Relaxed surfaces of SnPtS4 (R-3m)

Miller indices refer to the conventional cell with roughly a = 3.6 Å, c = 34.5 Å. A slab's termination, or an adsorbate's site, needn't be the most stable one. Unless it was free, the lattice is the bulk crystal's, which may come from another functional.

A (0001) slab (1 Pt, 4 S and 1 Sn atoms), relaxed in r2SCAN+rVV10 with the first 2 atoms held:
6
Lattice="3.5939 0 0 -1.7969 3.1124 0 0 0 22.6575" pbc="T T F"
S 0 2.075 10.116
S 1.797 1.037 13.105
S 0 0 7.146
Sn 1.797 1.037 8.63
Pt 0 2.075 14.309
S 0 0 15.519

A (1 0 -1 16) slab (7 Pt, 28 S and 7 Sn atoms), relaxed in r2SCAN+rVV10:
42
Lattice="3.5939 0 0 0 20.1175 0 0 0 28.4583" pbc="T T F"
S 0 6.438 7.319
S 0 17.016 7.718
Sn 1.797 7.189 8.784
S 1.797 9.706 8.769
Pt 1.797 17.468 9.113
S 1.797 19.781 9.257
Sn 0 9.739 10.615
S 0 12.324 10.571
S 0 7.18 10.675
S 0 17.603 10.696
Pt 0 19.992 10.813
S 0 2.275 10.933
S 1.797 0.027 12.386
S 1.797 9.808 12.425
Sn 1.797 12.383 12.391
S 1.797 14.956 12.405
Pt 1.797 2.403 12.519
S 1.797 4.782 12.651
S 0 2.541 14.094
Pt 0 4.923 14.229
S 0 12.407 14.211
Sn 0 14.981 14.229
S 0 17.555 14.248
S 0 7.304 14.364
S 1.797 5.063 15.807
Pt 1.797 7.443 15.94
S 1.797 0.037 16.033
S 1.797 9.818 16.072
S 1.797 15.007 16.053
Sn 1.797 17.58 16.068
S 0 7.571 17.525
Pt 0 9.971 17.645
Sn 0 0.106 17.843
S 0 2.665 17.783
S 0 12.359 17.762
S 0 17.638 17.888
S 1.797 10.181 19.201
Pt 1.797 12.494 19.345
S 1.797 0.139 19.689
Sn 1.797 2.656 19.674
S 0 12.947 20.74
S 0 3.407 21.139

A (0 1 -1 11) slab (10 Pt, 40 S and 10 Sn atoms), relaxed in r2SCAN+rVV10:
60
Lattice="3.5939 0 0 0 32.2124 0 0 0 25.5069" pbc="T T F"
S 0 17.774 7.248
S 0 20.819 7.396
Pt 1.797 19.349 7.484
S 1.797 8.645 8.046
S 0 24.694 7.992
S 1.797 12.086 8.233
S 0 28.143 8.175
Sn 1.797 26.522 8.495
Sn 0 10.464 8.558
S 1.797 15.559 9.364
S 0 31.65 9.413
S 0 2.482 9.562
Pt 0 17.132 9.561
Pt 1.797 1.013 9.652
S 1.797 18.694 9.697
S 0 6.243 10.203
S 1.797 22.311 10.205
Sn 1.797 8.011 10.533
Sn 0 24.093 10.48
S 1.797 25.891 10.912
S 0 9.823 10.969
S 0 13.344 11.466
S 1.797 29.42 11.538
Pt 1.797 14.916 11.663
Pt 0 30.993 11.725
S 1.797 0.341 11.857
S 0 16.484 11.862
S 1.797 3.963 12.438
S 0 20.065 12.465
Sn 0 5.749 12.753
Sn 1.797 21.855 12.753
S 0 23.645 13.042
S 1.797 7.536 13.069
S 0 27.227 13.645
S 1.797 11.157 13.65
Pt 0 12.717 13.782
Pt 1.797 28.795 13.844
S 1.797 14.291 13.969
S 0 30.366 14.041
S 0 1.675 14.538
S 1.797 17.82 14.594
Sn 1.797 3.487 14.974
Sn 0 19.618 15.027
S 0 5.256 15.304
S 1.797 21.4 15.302
S 1.797 25.016 15.81
S 0 9.016 15.945
Pt 1.797 10.486 15.855
Pt 0 26.579 15.946
S 0 12.061 16.094
S 1.797 28.152 16.143
Sn 0 1.034 16.949
Sn 1.797 17.188 17.012
S 0 15.568 17.332
S 1.797 31.625 17.274
S 1.797 2.853 17.461
S 0 19.017 17.515
Pt 1.797 24.361 18.023
S 0 22.892 18.111
S 0 25.937 18.259

A (1 0 -1 10) slab (5 Pt, 20 S and 5 Sn atoms), relaxed in r2SCAN+rVV10:
30
Lattice="3.5939 0 0 0 15.3885 0 0 0 27.014" pbc="T T F"
S 0 8.78 7.127
S 1.797 1.31 7.594
Sn 1.797 9.147 8.729
Pt 0 1.435 9.054
S 1.797 11.582 9.35
S 0 3.654 9.721
S 1.797 1.205 10.627
S 0 8.657 10.563
Sn 0 11.147 11.149
Pt 1.797 3.506 11.285
S 0 13.659 11.723
S 1.797 5.813 11.936
S 0 3.305 12.853
S 1.797 10.781 12.924
Pt 0 5.596 13.507
Sn 1.797 13.29 13.507
S 1.797 0.411 14.09
S 0 7.887 14.161
S 1.797 5.379 15.078
S 0 12.921 15.291
Pt 1.797 7.686 15.729
Sn 0 0.045 15.865
S 1.797 9.987 16.387
S 0 2.535 16.451
S 0 7.538 17.293
S 1.797 14.998 17.664
Pt 0 9.757 17.96
Sn 1.797 2.045 18.285
S 1.797 9.882 19.42
S 0 2.412 19.887
